Relaxed structures: Fm-3m Au(100) on Cmc21 Al4CO4(010)

6 cells of Au(100) on 1 of Al4CO4(010), with [011] along [100]; the film is strained by +4.0% and −1.4% in the plane and −2.4% along its normal. The learned potential PET-MAD placed the film on the substrate, for up to three pairs of terminations. DFT then relaxed up to 6 Å on each side of the interface, with the rest of the substrate held and the rest of the film rigid, and the same atoms of each slab alone.

The interface (Al40Au36C10O40), relaxed in r2SCAN+rVV10:
126
Lattice="5.7319 0 0 0 9.0732 0 0 0 46.08" pbc="T T F"
O 2.862 0.694 6.597
C 5.728 2.744 7.111
Al 1.529 1.727 7.376
Al 4.195 1.728 7.375
Al 2.863 8.577 8.051
O 2.862 2.646 8.206
Al 0.001 4.031 8.418
O 1.36 0.247 8.478
O 4.367 0.248 8.477
O 2.864 7.087 9.028
O 1.375 4.737 9.319
O 4.356 4.735 9.32
Al 5.729 9.025 9.486
Al 2.865 3.7 9.595
Al 1.549 6.362 10.103
Al 4.18 6.361 10.103
O 5.731 1.394 10.537
C 5.729 7.387 10.502
O 2.864 5.92 11.31
C 2.865 2.945 11.39
Al 1.32 1.898 11.682
Al 4.411 1.9 11.683
Al 0 8.337 12.203
O 1.462 0.299 12.506
O 4.27 0.299 12.506
Al 2.866 4.527 12.548
O 0 2.708 12.569
O 1.462 4.835 13.626
O 4.27 4.835 13.626
O 0 7.245 13.563
Al 2.866 9.064 13.585
Al 0 3.8 13.93
Al 1.311 6.432 14.467
Al 4.421 6.432 14.467
O 2.866 1.405 14.715
C 2.866 7.48 14.723
C 0 2.943 15.66
O 0 5.942 15.668
Al 1.555 1.895 15.915
Al 4.177 1.895 15.915
Al 2.866 8.337 16.453
O 1.404 0.299 16.756
O 4.327 0.299 16.756
O 2.866 2.708 16.82
Al 0 4.527 16.798
O 2.866 7.245 17.813
Al 0 9.064 17.835
O 1.404 4.835 17.876
O 4.327 4.835 17.876
Al 2.866 3.8 18.18
Al 1.555 6.432 18.717
Al 4.177 6.432 18.717
O 0 1.405 18.965
C 0 7.48 18.973
C 2.866 2.943 19.91
O 2.866 5.942 19.918
Al 1.311 1.895 20.165
Al 4.421 1.895 20.165
Al 0 8.337 20.703
O 1.462 0.299 21.006
O 4.27 0.299 21.006
Al 2.866 4.527 21.048
O 0 2.708 21.069
O 1.462 4.835 22.127
O 4.27 4.835 22.127
O 0 7.245 22.063
Al 2.866 9.064 22.085
Al 0 3.79 22.427
Al 1.313 6.431 22.967
Al 4.42 6.431 22.967
C 2.866 7.482 23.232
O 2.867 1.391 23.273
C 0.002 2.878 24.126
O 0 5.924 24.147
Al 1.566 1.877 24.485
Al 4.17 1.876 24.484
Al 2.868 8.297 24.991
Al 0.002 4.463 25.214
O 1.4 0.263 25.303
O 4.336 0.263 25.303
O 2.868 2.677 25.447
O 1.366 4.767 26.274
O 4.371 4.766 26.276
O 2.869 7.148 26.311
Al 0.002 9.041 26.384
Al 2.868 3.895 26.776
Al 1.562 6.285 27.22
Al 4.175 6.284 27.221
C 0.003 7.43 27.503
O 2.868 5.393 28.115
Au 0.005 1.768 28.214
Au 2.871 1.78 28.423
Au 1.469 8.33 28.994
Au 4.271 8.329 28.994
Au 1.39 3.765 29.676
Au 4.355 3.765 29.675
Au 0.007 5.473 31.341
Au 2.871 8.374 31.31
Au 0.007 2.085 31.426
Au 2.873 5.425 31.398
Au 0.005 8.313 31.405
Au 2.873 2.164 31.455
Au 1.443 0.724 33.43
Au 4.302 0.724 33.429
Au 1.436 3.793 33.382
Au 4.31 3.793 33.382
Au 1.446 6.816 33.399
Au 4.299 6.816 33.4
Au 0.006 2.262 35.401
Au 2.872 2.262 35.401
Au 0.006 5.287 35.401
Au 2.872 5.287 35.401
Au 0.006 8.311 35.401
Au 2.872 8.311 35.401
Au 1.436 0.743 37.424
Au 4.302 0.743 37.424
Au 1.436 3.768 37.424
Au 4.302 3.768 37.424
Au 1.436 6.792 37.424
Au 4.302 6.792 37.424
Au 0.005 2.257 39.41
Au 2.872 2.257 39.41
Au 0.005 5.281 39.41
Au 2.872 5.281 39.41
Au 0.005 8.305 39.41
Au 2.872 8.305 39.41

The strained slab of Fm-3m Au(100) alone (Au36), relaxed in r2SCAN+rVV10:
36
Lattice="5.7319 0 0 0 9.0732 0 0 0 23.04" pbc="T T F"
Au 1.441 0.765 6.544
Au 4.307 0.765 6.544
Au 1.441 3.789 6.544
Au 4.307 3.789 6.544
Au 1.441 6.814 6.544
Au 4.307 6.814 6.544
Au 0.007 2.277 8.507
Au 2.873 2.277 8.507
Au 0.007 5.302 8.507
Au 2.873 5.302 8.507
Au 0.007 8.326 8.507
Au 2.873 8.326 8.507
Au 1.44 0.766 10.518
Au 4.306 0.766 10.518
Au 1.44 3.79 10.518
Au 4.306 3.79 10.518
Au 1.44 6.814 10.518
Au 4.306 6.814 10.518
Au 0.007 2.278 12.525
Au 2.873 2.278 12.525
Au 0.007 5.302 12.525
Au 2.873 5.302 12.525
Au 0.007 8.327 12.525
Au 2.873 8.327 12.525
Au 1.437 0.759 14.548
Au 4.303 0.759 14.548
Au 1.437 3.783 14.548
Au 4.303 3.783 14.548
Au 1.437 6.808 14.548
Au 4.303 6.808 14.548
Au 0.006 2.272 16.534
Au 2.872 2.272 16.534
Au 0.006 5.297 16.534
Au 2.872 5.297 16.534
Au 0.006 8.321 16.534
Au 2.872 8.321 16.534
